Relaxed surfaces of KMo2O5 (P-1)

Miller indices refer to the conventional cell with roughly a = 4.0 Å, b = 7.9 Å, c = 13.3 Å, alpha = 100.0°, beta = 92.6°, gamma = 90.0°. A slab's termination, or an adsorbate's site, needn't be the most stable one. Unless it was free, the lattice is the bulk crystal's, which may come from another functional.

A (001) slab (4 K, 8 Mo and 20 O atoms), relaxed in r2SCAN with the first 12 atoms held:
32
Lattice="3.9847 0 0 0.0006 7.9044 0 0 0 26.092" pbc="T T F"
O 0.549 5.693 11.747
O 0.531 1.592 11.938
Mo 0.598 3.626 11.911
O 2.587 3.678 11.962
Mo 0.584 7.589 12.236
O 2.549 7.586 12.211
O 0.148 3.597 13.881
Mo 2.113 3.594 13.856
O 0.11 7.505 14.13
O 2.165 1.686 14.154
Mo 2.099 7.556 14.181
O 2.148 5.489 14.345
K 2.731 3.687 7.829
K 2.689 7.846 7.849
O 0.612 5.887 7.876
O 0.617 1.752 8.055
Mo 0.794 5.772 9.635
O 2.638 5.764 9.677
O 0.724 3.828 9.764
Mo 0.832 1.832 9.882
O 2.64 1.812 9.925
O 0.708 7.691 10.056
O 1.988 3.492 16.036
Mo 1.864 1.446 16.21
O 0.056 1.466 16.167
O 1.973 7.355 16.328
O 0.059 5.419 16.415
Mo 1.903 5.41 16.457
O 2.079 1.526 18.037
K 0.008 3.337 18.243
O 2.085 5.295 18.216
K 3.951 7.496 18.263
